Relaxed structures from a DFT study of these cases:
- MoO2Cl2 adsorbed on a full inhibitor layer of 1-octanethiol (bound by OctSH + OH* → C8H17S* + H2O; 4.5 per nm²) on amorphous Al2O3 with 7.2 OH per nm²
- the reaction [C8H17S]* + MoO2Cl2 → Cl* + [C8H17S]MoO2Cl at a full inhibitor layer of 1-octanethiol (bound by OctSH + OH* → C8H17S* + H2O; 4.5 per nm²) on amorphous Al2O3 with 7.2 OH per nm²
- the reaction O-H* + MoO2Cl2 → O-MoO2Cl* + HCl at a full inhibitor layer of 1-octanethiol (bound by OctSH + OH* → C8H17S* + H2O; 4.5 per nm²) on amorphous Al2O3 with 7.2 OH per nm²
- MoO2Cl2 adsorbed on a full inhibitor layer of 1-octanethiol (bound by OctSH + OH* → C8H17S* + H2O; 4.5 per nm²), less one molecule per cell, on amorphous Al2O3 with 7.2 OH per nm²
- the reaction [C8H17S]* + MoO2Cl2 → Cl* + [C8H17S]MoO2Cl at a full inhibitor layer of 1-octanethiol (bound by OctSH + OH* → C8H17S* + H2O; 4.5 per nm²), less one molecule per cell, on amorphous Al2O3 with 7.2 OH per nm²
- the reaction O-H* + MoO2Cl2 → O-MoO2Cl* + HCl at a full inhibitor layer of 1-octanethiol (bound by OctSH + OH* → C8H17S* + H2O; 4.5 per nm²), less one molecule per cell, on amorphous Al2O3 with 7.2 OH per nm²

They can include metastable forms and reference structures, such as a clean host or a free molecule. Learned potentials proposed many of the starting structures, and made any amorphous part.

A slab (Al36C24ClH61O57S3), relaxed in r2SCAN+rVV10 with the first 52 atoms held:
182
Lattice="10.3634 0 0 -0.0736 10.699 0 0 0 35" pbc="T T F"
H 0.559 4.656 6
H 9.607 0.713 6.199
H 5.632 10.403 6.731
O 0.467 5.129 6.829
O 9.748 10.666 6.761
H 9.216 6.821 7.071
O 5.081 10.394 7.52
H 5.85 3.325 7.611
H 1.074 0.032 7.696
O 8.667 6.339 7.703
O 9.895 2.857 7.856
O 7.309 9.059 7.923
O 7.394 1.112 8.008
O 5.21 2.731 8.013
O 2.407 3.369 8.13
Al 9.449 4.684 8.081
Al 1.776 5.05 8.104
O 2.843 6.349 8.106
Al 8.641 10.293 8.097
O 1.708 0.529 8.281
Al 1.059 2.227 8.485
Al 5.694 1.061 8.626
O 7.882 4.029 8.639
O 9.609 8.793 8.656
Al 8.473 2.212 8.85
Al 5.698 9.097 8.78
Al 8.071 7.672 8.858
O 3.776 9.044 9.201
Al 3.864 3.176 9.336
O 0.419 4.942 9.326
O 9.387 0.712 9.424
Al 3.141 7.388 9.432
O 4.031 1.361 9.509
O 6.329 7.542 9.528
Al 2.936 10.63 9.5
O 5.972 10.427 9.972
Al 6.879 4.149 10.114
O 0.801 2.328 10.245
O 5.134 4.168 10.174
Al 10.305 8.272 10.16
O 1.593 7.613 10.329
O 9.011 7.104 10.36
O 7.605 2.534 10.503
O 2.728 4.054 10.619
Al 0.226 0.58 10.739
O 4.096 6.629 10.674
Al 0.954 4.024 10.781
O 1.936 10.629 10.955
O 7.274 5.504 11.122
Al 5.875 6.843 11.183
O 9.971 9.604 11.252
Al 4.009 4.947 11.604
Al 8.886 5.93 11.692
Al 5.902 10.11 11.658
O 10.054 4.569 11.904
Al 2.002 7.24 12.049
Al 8.048 1.863 12.095
O 9.732 1.272 12.203
O 6.422 8.465 12.218
O 6.887 0.601 12.574
O 2.49 5.626 12.585
O 5.227 6.008 12.64
O 4.442 10.536 12.649
O 0.356 7.479 12.702
Al 2.579 10.448 12.661
O 4.496 3.623 12.819
Al 10.141 9.154 12.905
O 2.788 8.547 12.97
O 7.659 3.181 13.17
O 2.364 1.465 13.333
O 8.667 6.013 13.452
O 0.941 10.261 13.529
Al 0.414 1.274 13.703
Al 6.063 3.462 13.794
Al 9.578 4.411 13.8
Al 3.586 2.551 13.867
Al 7.139 8.473 13.925
Al 5.644 0.36 14.018
O 8.895 8.657 14.011
O 0.109 2.938 14.183
Al 2.241 5.306 14.31
Al 5.184 6.195 14.359
Al 9.919 7.011 14.443
O 5.195 1.979 14.489
O 0.564 5.521 14.549
Al 2.746 8.215 14.722
O 6.801 10.034 14.811
O 3.455 6.562 14.888
O 6.442 7.245 14.926
O 9.523 0.875 15.026
O 2.782 3.733 14.962
O 6.03 4.763 14.96
O 1.037 8.033 15.289
O 8.672 4.191 15.421
H 2.139 3.344 15.646
S 3.791 9.987 15.633
Al 9.453 2.612 15.731
Al 7.538 5.564 15.757
Al 8.232 10.566 15.788
H 0.7 8.689 15.916
O 8.925 6.769 15.95
H 8.748 7.599 16.439
O 8.855 9.31 16.828
H 5.393 8.667 16.851
S 7.497 1.682 16.976
S 0.825 2.69 17.208
H 1.286 5.067 17.249
C 4.584 9.33 17.162
H 3.168 7.754 17.499
H 5.012 10.208 17.649
H 10.018 4.737 17.792
Cl 6.825 5.61 17.82
H 8.789 9.419 17.779
H 1.909 9.969 17.789
C 0.689 4.399 17.877
C 3.58 8.611 18.049
C 2.45 9.474 18.606
H 9.051 1.02 18.731
C 8.115 1.582 18.704
H 4.147 8.172 18.88
H 8.352 2.615 18.972
H 3.553 0.616 19.1
H 1.729 8.814 19.098
H 1.962 6.445 19.211
C 1.173 4.455 19.313
H 2.161 3.986 19.385
H 6.795 10.667 19.411
H 6.131 1.56 19.509
C 2.915 10.526 19.61
H 1.184 1 19.695
C 7.072 1.019 19.652
H 0.276 6.374 19.702
C 1.25 5.885 19.83
H 0.5 3.861 19.942
H 3.61 10.057 20.321
C 1.835 0.452 20.387
H 1.155 10.347 20.824
C 7.522 1.152 21.103
H 2.851 2.224 21.081
H 2.629 7.894 21.171
H 8.451 0.59 21.259
H 7.769 2.203 21.296
C 1.68 5.97 21.288
H 2.623 5.427 21.419
C 2.296 1.378 21.505
H 0.927 7.962 21.582
H 0.479 2.507 21.755
C 1.853 7.403 21.771
H 5.525 1.216 21.895
H 0.941 5.457 21.916
H 6.197 10.33 21.989
C 6.47 0.703 22.11
H 3.005 0.84 22.146
C 1.155 1.902 22.369
H 0.557 1.054 22.726
H 3.258 9.391 23.128
H 2.255 3.561 23.233
C 2.211 7.519 23.245
H 1.541 9.554 23.423
C 6.884 0.995 23.546
H 3.12 6.94 23.45
H 7.105 2.065 23.638
C 1.646 2.714 23.559
C 2.422 8.96 23.692
H 7.823 0.473 23.77
H 1.417 7.063 23.849
H 2.266 2.098 24.218
H 0.819 3.107 24.152
H 4.885 1.103 24.335
H 5.572 10.236 24.545
C 5.837 0.617 24.586
C 2.689 9.088 25.184
H 3.581 8.526 25.472
H 2.845 10.127 25.478
H 1.851 8.697 25.766
C 6.249 1.012 25.999
H 6.446 2.089 26.021
H 7.199 0.525 26.245
H 4.255 1.154 26.838
C 5.208 0.664 27.054
H 4.95 10.287 27.086
H 5.525 0.979 28.049

A molecule (C8ClH17MoO2S), relaxed in r2SCAN+rVV10:
30
C8ClH17MoO2S
C 1.972 1.319 3.46
C 0.709 1.839 2.788
C 0.228 0.934 1.66
C -1.032 1.453 0.975
C -1.596 0.508 -0.084
C -0.685 0.322 -1.291
C -1.26 -0.666 -2.295
C -0.369 -0.932 -3.495
S 1.307 -1.625 -3.153
H 1.808 0.325 3.882
H 2.299 1.976 4.268
H 2.792 1.239 2.743
H -0.09 1.943 3.53
H 0.888 2.844 2.391
H 0.036 -0.071 2.055
H 1.037 0.82 0.93
H -0.825 2.43 0.522
H -1.798 1.628 1.737
H -2.569 0.88 -0.423
H -1.778 -0.472 0.372
H -0.518 1.288 -1.784
H 0.293 -0.034 -0.962
H -1.5 -1.606 -1.787
H -2.209 -0.286 -2.689
H -0.147 -0.003 -4.025
H -0.836 -1.621 -4.198
Mo 1.055 -3.224 -1.522
O 0.244 -2.585 -0.184
O 2.634 -3.617 -1.094
Cl -0.089 -5.006 -2.328
